Relaxed structures: R-3m LaCuO2(01-12) on R-3m CuGaO2(01-12)

3 cells of LaCuO2(01-12) on 4 of CuGaO2(01-12), with [01-1-1] along [01-1-1]; the film is strained by +3.0% and −1.3% in the plane and −0.4% along its normal. The learned potential PET-MAD placed the film on the substrate, for up to three pairs of terminations. DFT then relaxed up to 6 Å on each side of the interface, with the rest of the substrate held and the rest of the film rigid, and the same atoms of each slab alone.

The interface (54 Cu, 36 Ga, 18 La and 108 O atoms), relaxed in r2SCAN+rVV10:
216
Lattice="0 5.9763 0 -11.8399 0 0 0 0 51.84" pbc="T T F"
O -8.881 1.851 6.576
O -5.921 1.851 6.576
O -2.961 1.851 6.576
O -0.001 1.851 6.576
Cu -11.839 0.082 7.146
Cu -8.879 0.082 7.146
Cu -5.919 0.082 7.146
Cu -2.959 0.082 7.146
Ga -10.361 2.864 7.163
Ga -7.401 2.864 7.163
Ga -4.441 2.864 7.163
Ga -1.481 2.864 7.163
O -8.879 4.229 7.531
O -5.919 4.229 7.531
O -2.959 4.229 7.531
O 0.001 4.229 7.531
O -10.359 2.615 9.08
O -7.399 2.615 9.08
O -4.439 2.615 9.08
O -1.479 2.615 9.08
Ga -8.88 3.848 9.515
Ga -5.92 3.848 9.515
Ga -2.96 3.848 9.515
Ga 0 3.848 9.515
Cu -10.357 0.838 9.581
Cu -7.397 0.838 9.581
Cu -4.437 0.838 9.581
Cu -1.477 0.838 9.581
O -10.359 5.037 10.054
O -7.399 5.037 10.054
O -4.439 5.037 10.054
O -1.479 5.037 10.054
O -8.88 3.352 11.453
O -5.92 3.352 11.453
O -2.96 3.352 11.453
O 0 3.352 11.453
Cu -8.88 1.578 11.983
Cu -5.92 1.578 11.983
Cu -2.96 1.578 11.983
Cu 0 1.578 11.983
Ga -10.36 4.566 11.983
Ga -7.4 4.566 11.983
Ga -4.44 4.566 11.983
Ga -1.48 4.566 11.983
O -8.88 5.78 12.512
O -5.92 5.78 12.512
O -2.96 5.78 12.512
O 0 5.78 12.512
O -10.36 4.085 13.91
O -7.4 4.085 13.91
O -4.44 4.085 13.91
O -1.48 4.085 13.91
Cu -10.36 2.311 14.439
Cu -7.4 2.311 14.439
Cu -4.44 2.311 14.439
Cu -1.48 2.311 14.439
Ga -8.88 5.299 14.439
Ga -5.92 5.299 14.439
Ga -2.96 5.299 14.439
Ga 0 5.299 14.439
O -10.36 0.537 14.968
O -7.4 0.537 14.968
O -4.44 0.537 14.968
O -1.48 0.537 14.968
O -8.88 4.818 16.366
O -5.92 4.818 16.366
O -2.96 4.818 16.366
O 0 4.818 16.366
Ga -10.36 0.056 16.895
Ga -7.4 0.056 16.895
Ga -4.44 0.056 16.895
Ga -1.48 0.056 16.895
Cu -8.88 3.044 16.895
Cu -5.92 3.044 16.895
Cu -2.96 3.044 16.895
Cu 0 3.044 16.895
O -8.88 1.27 17.425
O -5.92 1.27 17.425
O -2.96 1.27 17.425
O 0 1.27 17.425
O -10.36 5.551 18.822
O -7.4 5.551 18.822
O -4.44 5.551 18.822
O -1.48 5.551 18.822
Ga -8.88 0.789 19.352
Ga -5.92 0.789 19.352
Ga -2.96 0.789 19.352
Ga 0 0.789 19.352
Cu -10.36 3.777 19.352
Cu -7.4 3.777 19.352
Cu -4.44 3.777 19.352
Cu -1.48 3.777 19.352
O -10.36 2.003 19.881
O -7.4 2.003 19.881
O -4.44 2.003 19.881
O -1.48 2.003 19.881
O -8.88 0.308 21.279
O -5.92 0.308 21.279
O -2.96 0.308 21.279
O 0 0.308 21.279
Ga -10.36 1.522 21.808
Ga -7.4 1.522 21.808
Ga -4.44 1.522 21.808
Ga -1.48 1.522 21.808
Cu -8.88 4.51 21.808
Cu -5.92 4.51 21.808
Cu -2.96 4.51 21.808
Cu 0 4.51 21.808
O -8.896 2.732 22.299
O -5.904 2.731 22.299
O -2.957 2.737 22.355
O -0.004 2.737 22.355
O -10.376 1.044 23.741
O -4.424 1.039 23.737
O -7.402 1.079 23.704
O -1.478 1.056 23.771
Cu -7.4 5.28 24.108
Ga -8.919 2.265 24.203
Ga -5.881 2.257 24.202
Ga -2.95 2.281 24.316
Ga -0.009 2.284 24.319
Cu -10.369 5.245 24.262
Cu -4.433 5.239 24.262
Cu -1.479 5.255 24.307
O -7.398 3.509 24.558
O -10.345 3.474 24.797
O -4.458 3.468 24.796
O -1.48 3.479 24.854
O -8.807 1.845 26.139
O -5.997 1.828 26.132
O -11.804 1.82 26.277
O -2.99 1.81 26.264
Ga -7.396 3.191 26.388
Cu -6.018 0.035 26.619
Cu -8.783 0.053 26.606
Cu -11.773 0.023 26.678
Cu -3.029 0.013 26.664
Ga -10.272 3.02 26.798
Ga -4.528 2.994 26.793
Ga -1.485 3.05 26.849
O -11.759 4.247 27.204
O -3.05 4.24 27.195
O -8.757 4.277 27.156
O -6.044 4.256 27.182
O -9.869 2.546 28.68
O -4.881 2.481 28.654
O -1.497 2.682 28.774
Cu -9.619 0.895 29.312
Cu -5.225 0.854 29.295
Cu -1.503 1.003 29.421
La -7.466 4.1 29.401
La -11.441 4.019 29.609
La -3.436 4.035 29.594
O -9.349 5.287 30.136
O -5.55 5.265 30.138
O -1.513 5.37 30.223
O -7.456 3.893 31.83
O -11.401 3.966 32.027
O -3.482 3.962 32.014
Cu -7.45 2.251 32.539
La -5.489 5.243 32.572
La -9.402 5.255 32.577
La -1.526 5.328 32.614
Cu -11.376 2.298 32.661
Cu -3.513 2.294 32.652
O -7.442 0.595 33.23
O -11.355 0.617 33.259
O -3.54 0.613 33.255
O -9.419 5.112 35.014
O -5.472 5.112 35.014
O -1.526 5.112 35.014
La -11.393 0.452 35.669
La -7.446 0.452 35.669
La -3.499 0.452 35.669
Cu -9.419 3.44 35.669
Cu -5.472 3.44 35.669
Cu -1.526 3.44 35.669
O -9.419 1.768 36.324
O -5.473 1.768 36.324
O -1.526 1.768 36.324
O -11.392 0.333 38.09
O -7.446 0.333 38.09
O -3.499 0.333 38.09
La -9.419 1.649 38.745
La -5.473 1.649 38.745
La -1.526 1.649 38.745
Cu -11.392 4.637 38.745
Cu -7.446 4.637 38.745
Cu -3.499 4.637 38.745
O -11.393 2.965 39.399
O -7.446 2.965 39.399
O -3.499 2.965 39.399
O -9.419 1.557 41.156
O -5.472 1.557 41.156
O -1.525 1.557 41.156
La -11.394 2.853 41.818
La -7.448 2.853 41.818
La -3.501 2.853 41.818
Cu -9.417 5.863 41.812
Cu -5.47 5.863 41.812
Cu -1.524 5.863 41.812
O -9.417 4.19 42.478
O -5.471 4.19 42.478
O -1.524 4.19 42.478
O -11.391 2.753 44.2
O -7.444 2.753 44.2
O -3.498 2.753 44.2
Cu -11.389 1.031 44.701
Cu -7.442 1.031 44.701
Cu -3.495 1.031 44.701
La -9.418 4.165 44.81
La -5.471 4.165 44.81
La -1.524 4.165 44.81
O -11.39 5.326 45.281
O -7.444 5.326 45.281
O -3.497 5.326 45.281

The strained slab of R-3m LaCuO2(01-12) alone (18 Cu, 18 La and 36 O atoms), relaxed in r2SCAN+rVV10:
72
Lattice="0 5.9763 0 -11.8399 0 0 0 0 30.24" pbc="T T F"
O -9.422 2.842 7.005
O -5.475 2.843 7.005
O -1.529 2.844 7.005
La -11.396 3.994 7.517
La -7.45 3.993 7.518
La -3.503 3.994 7.517
Cu -9.421 1.163 7.587
Cu -5.474 1.163 7.587
Cu -1.528 1.164 7.587
O -9.421 5.428 8.102
O -5.476 5.429 8.101
O -1.528 5.43 8.102
O -11.396 3.969 9.846
O -7.449 3.969 9.847
O -3.502 3.97 9.846
Cu -11.395 2.3 10.5
Cu -7.449 2.3 10.501
Cu -3.502 2.301 10.5
La -9.423 5.322 10.501
La -5.476 5.323 10.501
La -1.529 5.322 10.501
O -11.396 0.64 11.162
O -7.449 0.64 11.162
O -3.502 0.641 11.162
O -9.424 5.183 12.93
O -5.477 5.183 12.93
O -1.53 5.183 12.93
La -11.397 0.523 13.585
La -7.45 0.523 13.585
La -3.504 0.523 13.585
Cu -9.423 3.511 13.585
Cu -5.477 3.511 13.585
Cu -1.53 3.511 13.585
O -9.424 1.84 14.24
O -5.477 1.84 14.24
O -1.531 1.84 14.24
O -11.397 0.404 16.005
O -7.45 0.404 16.005
O -3.504 0.404 16.005
La -9.424 1.72 16.66
La -5.477 1.72 16.66
La -1.53 1.72 16.66
Cu -11.397 4.709 16.66
Cu -7.45 4.709 16.66
Cu -3.503 4.709 16.66
O -11.397 3.037 17.315
O -7.45 3.037 17.315
O -3.504 3.037 17.315
O -9.423 1.629 19.072
O -5.476 1.629 19.072
O -1.53 1.629 19.072
La -11.399 2.925 19.734
La -7.452 2.925 19.734
La -3.505 2.925 19.734
Cu -9.421 5.934 19.728
Cu -5.475 5.934 19.728
Cu -1.528 5.934 19.728
O -9.422 4.262 20.394
O -5.475 4.262 20.394
O -1.528 4.262 20.394
O -11.395 2.824 22.116
O -7.449 2.824 22.116
O -3.502 2.824 22.116
Cu -11.393 1.103 22.617
Cu -7.446 1.103 22.617
Cu -3.5 1.103 22.617
La -9.422 4.236 22.726
La -5.475 4.236 22.726
La -1.529 4.236 22.726
O -11.395 5.397 23.197
O -7.448 5.397 23.197
O -3.501 5.397 23.197
